Relaxed structures from a DFT study of these cases:
- H2 adsorbed on a full inhibitor layer of acetic acid (bound by AcOH → C2H3O* + O* + ½ H2; 3.9 per nm²) on bare Mo(110)
- the reaction C2H3O* + H2 → C2H4O + H* at a full inhibitor layer of acetic acid (bound by AcOH → C2H3O* + O* + ½ H2; 3.9 per nm²) on bare Mo(110)

They can include metastable forms and reference structures, such as a clean host or a free molecule. Learned potentials proposed many of the starting structures, and made any amorphous part.

A slab (C12H20Mo88O12), relaxed in r2SCAN+rVV10 with the first 44 atoms held:
132
Lattice="12.9631 0 0 -6.1003 11.8623 0 0 0 25" pbc="T T F"
Mo 6.482 0 6
Mo 9.15 0.539 6
Mo 11.819 1.078 6
Mo 1.525 1.618 6
Mo 4.194 2.157 6
Mo 6.863 2.696 6
Mo 9.532 3.235 6
Mo -0.762 3.774 6
Mo 1.906 4.314 6
Mo 4.575 4.853 6
Mo 7.244 5.392 6
Mo -3.05 5.931 6
Mo -0.381 6.47 6
Mo 2.288 7.01 6
Mo 4.957 7.549 6
Mo 7.625 8.088 6
Mo -2.669 8.627 6
Mo 0 9.166 6
Mo 2.669 9.706 6
Mo 5.338 10.245 6
Mo -4.957 10.784 6
Mo -2.288 11.323 6
Mo 0 0 8.223
Mo 2.669 0.539 8.223
Mo 5.338 1.078 8.223
Mo 8.007 1.618 8.223
Mo 10.676 2.157 8.223
Mo 0.381 2.696 8.223
Mo 3.05 3.235 8.223
Mo 5.719 3.774 8.223
Mo 8.388 4.314 8.223
Mo -1.906 4.853 8.223
Mo 0.763 5.392 8.223
Mo 3.431 5.931 8.223
Mo 6.1 6.47 8.223
Mo 8.769 7.01 8.223
Mo -1.525 7.549 8.223
Mo 1.144 8.088 8.223
Mo 3.813 8.627 8.223
Mo 6.482 9.166 8.223
Mo -3.813 9.706 8.223
Mo -1.144 10.245 8.223
Mo 1.525 10.784 8.223
Mo 4.194 11.323 8.223
Mo 1.535 1.63 10.45
Mo 1.888 4.326 10.421
Mo 4.6 4.848 10.426
Mo 9.895 5.931 10.44
Mo 2.321 7.002 10.424
Mo 0.023 9.153 10.385
Mo 0.381 11.835 10.432
Mo 9.144 0.561 10.48
Mo 11.827 1.08 10.471
Mo 4.187 2.167 10.462
Mo 6.854 2.707 10.454
Mo 9.514 3.251 10.51
Mo -0.767 3.762 10.455
Mo 7.262 5.416 10.458
Mo -0.386 6.479 10.462
Mo 4.985 7.557 10.501
Mo 7.629 8.109 10.466
Mo -2.648 8.65 10.509
Mo 2.69 9.715 10.453
Mo 5.331 10.267 10.463
Mo -4.916 10.799 10.473
Mo -2.29 11.341 10.5
Mo 0.014 0.143 12.567
Mo 3.069 3.287 12.575
Mo 5.739 3.817 12.613
Mo 0.785 5.43 12.55
Mo 3.384 5.919 12.644
Mo -1.534 7.585 12.634
Mo 1.205 8.087 12.612
Mo 3.882 8.65 12.628
Mo 1.475 10.725 12.63
Mo 5.379 1.1 12.656
Mo 7.959 1.565 12.697
Mo 10.679 2.196 12.69
Mo 0.272 2.805 12.711
Mo 8.431 4.242 12.675
Mo -1.831 4.94 12.669
Mo 6.048 6.448 12.67
Mo 8.824 7.087 12.733
Mo 6.581 9.278 12.694
Mo -3.912 9.818 12.747
Mo -1.092 10.274 12.744
Mo 2.683 0.647 12.76
Mo 4.213 11.294 12.756
O 8.699 0.01 13.848
O 1.841 6.562 13.843
O 4.502 7.089 13.815
O 9.109 2.734 13.888
O -0.265 4.367 13.899
O 4.971 9.782 13.877
C 4.591 2.457 14.112
O 9.452 5.492 14.141
O 7.164 7.634 14.103
O -0.366 8.622 14.137
O 11.503 0.594 14.176
C -2.453 6.416 14.229
C 0.646 9.574 14.248
C -0.499 1.569 14.25
O 3.237 2.157 14.311
C 8.137 8.627 14.297
C -2.025 11.275 14.319
O -3.401 11.144 14.362
H 5.963 3.994 14.881
C 5.201 3.257 15.234
C -0.027 1.81 15.65
H 5.64 0.082 15.661
H 0.811 2.506 15.666
C -1.996 6.529 15.652
C 1.158 9.66 15.655
C -1.517 11.681 15.674
H 4.436 3.824 15.772
H -1.318 7.368 15.788
C 8.353 8.848 15.765
H 1.881 10.469 15.751
H 5.758 2.615 15.924
H -1.464 5.609 15.918
H 1.652 8.714 15.904
H -3.645 9.309 15.96
H 3.994 0.652 16.066
H 0.287 0.862 16.1
H 7.573 9.514 16.148
H -0.846 2.225 16.246
H 7.929 4.977 16.269
H -2.853 6.63 16.322
H 8.275 7.899 16.3
H 0.344 9.809 16.368
H -1.658 10.835 16.359
H 7.417 5.103 16.794

A slab (C12H20Mo88O12), relaxed in r2SCAN+rVV10 with the first 44 atoms held:
132
Lattice="12.9631 0 0 -6.1003 11.8623 0 0 0 25" pbc="T T F"
Mo 6.482 0 6
Mo 9.15 0.539 6
Mo 11.819 1.078 6
Mo 1.525 1.618 6
Mo 4.194 2.157 6
Mo 6.863 2.696 6
Mo 9.532 3.235 6
Mo -0.762 3.774 6
Mo 1.906 4.314 6
Mo 4.575 4.853 6
Mo 7.244 5.392 6
Mo -3.05 5.931 6
Mo -0.381 6.47 6
Mo 2.288 7.01 6
Mo 4.957 7.549 6
Mo 7.625 8.088 6
Mo -2.669 8.627 6
Mo 0 9.166 6
Mo 2.669 9.706 6
Mo 5.338 10.245 6
Mo -4.957 10.784 6
Mo -2.288 11.323 6
Mo 0 0 8.223
Mo 2.669 0.539 8.223
Mo 5.338 1.078 8.223
Mo 8.007 1.618 8.223
Mo 10.676 2.157 8.223
Mo 0.381 2.696 8.223
Mo 3.05 3.235 8.223
Mo 5.719 3.774 8.223
Mo 8.388 4.314 8.223
Mo -1.906 4.853 8.223
Mo 0.763 5.392 8.223
Mo 3.431 5.931 8.223
Mo 6.1 6.47 8.223
Mo 8.769 7.01 8.223
Mo -1.525 7.549 8.223
Mo 1.144 8.088 8.223
Mo 3.813 8.627 8.223
Mo 6.482 9.166 8.223
Mo -3.813 9.706 8.223
Mo -1.144 10.245 8.223
Mo 1.525 10.784 8.223
Mo 4.194 11.323 8.223
Mo 1.535 1.63 10.449
Mo 1.887 4.327 10.421
Mo 4.601 4.848 10.426
Mo 9.895 5.931 10.441
Mo 2.321 7.001 10.424
Mo 0.024 9.153 10.385
Mo 0.381 11.834 10.432
Mo 9.144 0.56 10.479
Mo 11.827 1.081 10.47
Mo 4.187 2.167 10.461
Mo 6.855 2.706 10.454
Mo 9.514 3.251 10.51
Mo -0.768 3.763 10.456
Mo 7.263 5.415 10.459
Mo -0.387 6.48 10.462
Mo 4.985 7.555 10.502
Mo 7.629 8.11 10.465
Mo -2.649 8.651 10.509
Mo 2.691 9.714 10.453
Mo 5.33 10.266 10.462
Mo -4.916 10.799 10.473
Mo -2.29 11.341 10.5
Mo 0.013 0.144 12.565
Mo 3.068 3.288 12.575
Mo 5.739 3.816 12.614
Mo 0.784 5.43 12.551
Mo 3.384 5.919 12.645
Mo -1.533 7.584 12.633
Mo 1.207 8.085 12.612
Mo 3.884 8.649 12.629
Mo 1.476 10.723 12.629
Mo 5.378 1.098 12.655
Mo 7.959 1.564 12.696
Mo 10.68 2.195 12.689
Mo 0.271 2.806 12.712
Mo 8.43 4.24 12.676
Mo -1.832 4.942 12.67
Mo 6.048 6.448 12.671
Mo 8.824 7.09 12.732
Mo 6.581 9.278 12.693
Mo -3.91 9.818 12.748
Mo -1.09 10.273 12.742
Mo 2.681 0.651 12.758
Mo 4.213 11.293 12.756
O 8.698 0.01 13.848
O 1.841 6.56 13.844
O 4.502 7.088 13.817
O 9.109 2.732 13.887
O -0.269 4.369 13.901
O 4.972 9.782 13.878
C 4.59 2.455 14.11
O 9.459 5.483 14.139
O 7.168 7.633 14.106
O -0.366 8.62 14.137
O 11.498 0.598 14.175
C -0.5 1.569 14.25
C -2.469 6.429 14.23
C 0.646 9.572 14.247
O 3.235 2.159 14.311
C 8.13 8.637 14.3
C -2.017 11.28 14.316
O -3.394 11.149 14.359
H 5.975 3.982 14.874
C 5.204 3.255 15.229
C -0.028 1.808 15.649
H 5.647 0.081 15.661
H 0.808 2.507 15.666
C -2.026 6.566 15.656
C 1.159 9.657 15.654
H 1.882 10.467 15.749
C -1.51 11.682 15.672
H 4.444 3.833 15.763
H -1.478 7.492 15.818
C 8.328 8.866 15.768
H 5.753 2.611 15.924
H -1.36 5.729 15.896
H 1.652 8.712 15.904
H -3.725 9.426 15.966
H 4.002 0.653 16.066
H 0.29 0.861 16.098
H -0.848 2.219 16.247
H 7.479 9.439 16.157
H 6.923 5.866 16.314
H -2.887 6.518 16.326
H 8.354 7.912 16.297
H 0.345 9.807 16.367
H -1.654 10.835 16.356
H 7.2 5.37 16.794

A slab (C12H18Mo88O12), relaxed in r2SCAN+rVV10 with the first 44 atoms held:
130
Lattice="12.9631 0 0 -6.1003 11.8623 0 0 0 25" pbc="T T F"
Mo 6.482 0 6
Mo 9.15 0.539 6
Mo 11.819 1.078 6
Mo 1.525 1.618 6
Mo 4.194 2.157 6
Mo 6.863 2.696 6
Mo 9.532 3.235 6
Mo -0.762 3.774 6
Mo 1.906 4.314 6
Mo 4.575 4.853 6
Mo 7.244 5.392 6
Mo -3.05 5.931 6
Mo -0.381 6.47 6
Mo 2.288 7.01 6
Mo 4.957 7.549 6
Mo 7.625 8.088 6
Mo -2.669 8.627 6
Mo 0 9.166 6
Mo 2.669 9.706 6
Mo 5.338 10.245 6
Mo -4.957 10.784 6
Mo -2.288 11.323 6
Mo 0 0 8.223
Mo 2.669 0.539 8.223
Mo 5.338 1.078 8.223
Mo 8.007 1.618 8.223
Mo 10.676 2.157 8.223
Mo 0.381 2.696 8.223
Mo 3.05 3.235 8.223
Mo 5.719 3.774 8.223
Mo 8.388 4.314 8.223
Mo -1.906 4.853 8.223
Mo 0.763 5.392 8.223
Mo 3.431 5.931 8.223
Mo 6.1 6.47 8.223
Mo 8.769 7.01 8.223
Mo -1.525 7.549 8.223
Mo 1.144 8.088 8.223
Mo 3.813 8.627 8.223
Mo 6.482 9.166 8.223
Mo -3.813 9.706 8.223
Mo -1.144 10.245 8.223
Mo 1.525 10.784 8.223
Mo 4.194 11.323 8.223
Mo 1.536 1.628 10.45
Mo 1.888 4.325 10.421
Mo 4.601 4.848 10.426
Mo 9.894 5.933 10.441
Mo 2.321 7.001 10.424
Mo 0.024 9.153 10.385
Mo 0.382 11.835 10.433
Mo 9.144 0.561 10.479
Mo 11.828 1.079 10.47
Mo 4.187 2.166 10.463
Mo 6.856 2.707 10.455
Mo 9.515 3.25 10.511
Mo -0.767 3.76 10.453
Mo 7.263 5.416 10.457
Mo -0.387 6.477 10.462
Mo 4.985 7.556 10.501
Mo 7.63 8.112 10.466
Mo -2.647 8.651 10.509
Mo 2.689 9.715 10.453
Mo 5.33 10.266 10.462
Mo -4.916 10.799 10.472
Mo -2.289 11.341 10.502
Mo 0.015 0.141 12.567
Mo 3.071 3.288 12.576
Mo 5.743 3.818 12.612
Mo 0.784 5.428 12.55
Mo 3.384 5.918 12.644
Mo -1.538 7.588 12.634
Mo 1.201 8.086 12.611
Mo 3.881 8.65 12.628
Mo 1.474 10.725 12.63
Mo 5.383 1.103 12.658
Mo 7.961 1.566 12.698
Mo 10.679 2.195 12.69
Mo 0.276 2.802 12.708
Mo 8.427 4.247 12.681
Mo -1.828 4.93 12.668
Mo 6.047 6.449 12.668
Mo 8.823 7.082 12.727
Mo 6.578 9.28 12.693
Mo -3.913 9.816 12.749
Mo -1.092 10.277 12.746
Mo 2.686 0.644 12.76
Mo 4.213 11.294 12.755
O 8.699 0.011 13.849
O 1.839 6.561 13.842
O 4.501 7.088 13.813
O 9.113 2.737 13.888
O -0.26 4.361 13.898
O 4.969 9.781 13.877
C 4.591 2.46 14.114
O 9.425 5.528 14.146
O 7.157 7.64 14.095
O -0.365 8.622 14.138
O 11.507 0.59 14.175
C -0.498 1.569 14.249
C -2.418 6.383 14.221
C 0.645 9.575 14.249
O 3.238 2.154 14.309
C 8.139 8.623 14.297
C -2.024 11.275 14.322
O -3.399 11.142 14.366
H 5.968 3.979 14.906
C 5.194 3.251 15.248
C -0.027 1.809 15.649
C -1.922 6.456 15.633
H 5.642 0.08 15.664
H 0.791 2.528 15.669
H -0.986 7.006 15.691
C 1.159 9.66 15.655
C -1.515 11.681 15.677
H 4.426 3.823 15.777
C 8.345 8.832 15.766
H 1.879 10.472 15.752
H 5.73 2.597 15.944
H 1.658 8.716 15.902
H -1.757 5.438 16
H -3.68 9.342 15.969
H 3.997 0.652 16.068
H 0.316 0.866 16.088
H 7.528 9.445 16.161
H -0.855 2.194 16.253
H -2.661 6.935 16.281
H 8.318 7.871 16.286
H 0.344 9.803 16.369
H -1.658 10.835 16.361

A slab (C10H16Mo88O11), relaxed in r2SCAN+rVV10 with the first 44 atoms held:
125
Lattice="12.9631 0 0 -6.1003 11.8623 0 0 0 25" pbc="T T F"
Mo 6.482 0 6
Mo 9.15 0.539 6
Mo 11.819 1.078 6
Mo 1.525 1.618 6
Mo 4.194 2.157 6
Mo 6.863 2.696 6
Mo 9.532 3.235 6
Mo -0.762 3.774 6
Mo 1.906 4.314 6
Mo 4.575 4.853 6
Mo 7.244 5.392 6
Mo -3.05 5.931 6
Mo -0.381 6.47 6
Mo 2.288 7.01 6
Mo 4.957 7.549 6
Mo 7.625 8.088 6
Mo -2.669 8.627 6
Mo 0 9.166 6
Mo 2.669 9.706 6
Mo 5.338 10.245 6
Mo -4.957 10.784 6
Mo -2.288 11.323 6
Mo 0 0 8.223
Mo 2.669 0.539 8.223
Mo 5.338 1.078 8.223
Mo 8.007 1.618 8.223
Mo 10.676 2.157 8.223
Mo 0.381 2.696 8.223
Mo 3.05 3.235 8.223
Mo 5.719 3.774 8.223
Mo 8.388 4.314 8.223
Mo -1.906 4.853 8.223
Mo 0.763 5.392 8.223
Mo 3.431 5.931 8.223
Mo 6.1 6.47 8.223
Mo 8.769 7.01 8.223
Mo -1.525 7.549 8.223
Mo 1.144 8.088 8.223
Mo 3.813 8.627 8.223
Mo 6.482 9.166 8.223
Mo -3.813 9.706 8.223
Mo -1.144 10.245 8.223
Mo 1.525 10.784 8.223
Mo 4.194 11.323 8.223
Mo 1.541 1.624 10.432
Mo -0.769 3.761 10.429
Mo 1.891 4.32 10.429
Mo 4.604 4.85 10.429
Mo 9.895 5.938 10.436
Mo 2.317 6.99 10.442
Mo 0.028 9.144 10.394
Mo 5.326 10.268 10.447
Mo 0.383 11.832 10.436
Mo 9.143 0.568 10.469
Mo 11.821 1.077 10.456
Mo 4.184 2.16 10.474
Mo 6.856 2.705 10.453
Mo 9.523 3.252 10.499
Mo 7.27 5.417 10.457
Mo -0.38 6.467 10.473
Mo 4.988 7.556 10.509
Mo 7.631 8.116 10.467
Mo -2.645 8.652 10.513
Mo 2.689 9.716 10.458
Mo -4.923 10.814 10.491
Mo -2.284 11.339 10.504
Mo -0.014 0.132 12.539
Mo 10.675 2.174 12.645
Mo 0.317 2.762 12.622
Mo 3.103 3.297 12.586
Mo 5.753 3.831 12.607
Mo 0.787 5.367 12.584
Mo -1.532 7.574 12.649
Mo 1.206 8.074 12.62
Mo 3.88 8.658 12.636
Mo 1.481 10.711 12.639
Mo 5.386 1.102 12.671
Mo 7.944 1.561 12.694
Mo 8.411 4.28 12.677
Mo -1.83 4.942 12.661
Mo 3.385 5.922 12.653
Mo 6.049 6.46 12.67
Mo 8.819 7.084 12.723
Mo 6.562 9.315 12.699
Mo -3.902 9.808 12.749
Mo -1.076 10.283 12.737
Mo 4.22 11.336 12.734
Mo 2.67 0.664 12.833
H 0.972 1.248 13.723
O 8.73 0.036 13.844
O 9.161 2.738 13.831
O 4.501 7.104 13.817
O -0.338 4.196 13.88
O 1.821 6.531 13.853
O 4.966 9.839 13.884
C 4.62 2.487 14.125
O 9.423 5.54 14.147
O 7.158 7.653 14.086
O -0.363 8.613 14.146
C -2.403 6.375 14.234
O 3.269 2.197 14.337
C 8.134 8.64 14.298
C 0.651 9.562 14.252
C -1.974 11.303 14.321
O -3.341 11.113 14.373
H 6.017 3.994 14.904
C 5.241 3.273 15.254
C -1.911 6.429 15.647
H 5.683 0.131 15.66
H -0.979 6.985 15.714
C 1.163 9.658 15.659
C -1.47 11.716 15.675
H 4.481 3.849 15.788
C 8.334 8.836 15.77
H 1.879 10.474 15.752
H 5.776 2.615 15.945
H 1.667 8.719 15.911
H -1.741 5.407 16.001
H -3.703 9.364 15.981
H 4.03 0.677 16.071
H 7.503 9.424 16.174
H -2.654 6.894 16.3
H 8.329 7.867 16.276
H 0.348 9.8 16.371
H -1.599 10.866 16.356

A slab (C10H16Mo88O11), relaxed in r2SCAN+rVV10 with the first 44 atoms held:
125
Lattice="12.9631 0 0 -6.1003 11.8623 0 0 0 25" pbc="T T F"
Mo 6.482 0 6
Mo 9.15 0.539 6
Mo 11.819 1.078 6
Mo 1.525 1.618 6
Mo 4.194 2.157 6
Mo 6.863 2.696 6
Mo 9.532 3.235 6
Mo -0.762 3.774 6
Mo 1.906 4.314 6
Mo 4.575 4.853 6
Mo 7.244 5.392 6
Mo -3.05 5.931 6
Mo -0.381 6.47 6
Mo 2.288 7.01 6
Mo 4.956 7.549 6
Mo 7.625 8.088 6
Mo -2.669 8.627 6
Mo 0 9.166 6
Mo 2.669 9.706 6
Mo 5.338 10.245 6
Mo -4.956 10.784 6
Mo -2.288 11.323 6
Mo 0 0 8.223
Mo 2.669 0.539 8.223
Mo 5.338 1.078 8.223
Mo 8.007 1.618 8.223
Mo 10.676 2.157 8.223
Mo 0.381 2.696 8.223
Mo 3.05 3.235 8.223
Mo 5.719 3.774 8.223
Mo 8.388 4.314 8.223
Mo -1.906 4.853 8.223
Mo 0.763 5.392 8.223
Mo 3.431 5.931 8.223
Mo 6.1 6.47 8.223
Mo 8.769 7.01 8.223
Mo -1.525 7.549 8.223
Mo 1.144 8.088 8.223
Mo 3.813 8.627 8.223
Mo 6.482 9.166 8.223
Mo -3.813 9.706 8.223
Mo -1.144 10.245 8.223
Mo 1.525 10.784 8.223
Mo 4.194 11.323 8.223
Mo 1.555 1.641 10.43
Mo -0.767 3.756 10.428
Mo 1.898 4.323 10.422
Mo 4.61 4.852 10.434
Mo -3.053 5.939 10.444
Mo 0.03 9.147 10.395
Mo 5.327 10.271 10.446
Mo 0.382 11.835 10.435
Mo 9.133 0.559 10.462
Mo 11.82 1.085 10.467
Mo 4.194 2.163 10.473
Mo 6.859 2.709 10.45
Mo 9.528 3.255 10.508
Mo 7.272 5.422 10.456
Mo -0.378 6.479 10.47
Mo 2.317 6.982 10.451
Mo 4.989 7.564 10.51
Mo 7.638 8.116 10.465
Mo -2.643 8.659 10.515
Mo 2.691 9.715 10.457
Mo -4.927 10.824 10.488
Mo -2.282 11.34 10.504
Mo 0.006 0.117 12.528
Mo 0.346 2.8 12.644
Mo 3.082 3.311 12.596
Mo 5.76 3.835 12.612
Mo 0.822 5.397 12.56
Mo 3.415 5.941 12.647
Mo 1.215 8.104 12.631
Mo 3.893 8.671 12.641
Mo 1.477 10.735 12.636
Mo 5.379 1.102 12.658
Mo 7.978 1.567 12.678
Mo 10.712 2.197 12.659
Mo 8.399 4.265 12.671
Mo -1.806 4.945 12.667
Mo 6.064 6.467 12.671
Mo 8.828 7.103 12.719
Mo -1.502 7.569 12.659
Mo 6.566 9.33 12.698
Mo -1.066 10.284 12.741
Mo 4.208 11.36 12.734
Mo 2.682 0.668 12.829
Mo -3.891 9.812 12.755
H 0.983 1.265 13.709
O 9.118 2.746 13.828
O 1.824 6.531 13.84
O 4.517 7.119 13.823
O 8.732 0.033 13.858
O -1.135 3.433 13.871
O 4.98 9.857 13.884
C 4.638 2.504 14.12
O 9.471 5.557 14.094
O 7.187 7.655 14.084
C -2.36 6.39 14.247
O -0.352 8.624 14.163
O 3.286 2.199 14.33
C 8.138 8.664 14.305
C 0.676 9.561 14.257
C -1.965 11.312 14.318
O -3.333 11.126 14.374
H 6.026 4.008 14.914
C 5.253 3.281 15.257
H 5.699 0.14 15.647
C -1.943 6.448 15.683
C 1.205 9.652 15.657
H 1.952 10.441 15.734
C -1.454 11.725 15.669
H 4.492 3.85 15.797
H -1.026 7.025 15.793
C 8.315 8.872 15.778
H 5.792 2.619 15.943
H 1.673 8.696 15.918
H -1.774 5.428 16.045
H -3.719 9.392 15.999
H 4.049 0.686 16.069
H 7.485 9.476 16.161
H -2.724 6.898 16.301
H 8.288 7.909 16.295
H 0.402 9.837 16.374
H -1.577 10.874 16.351
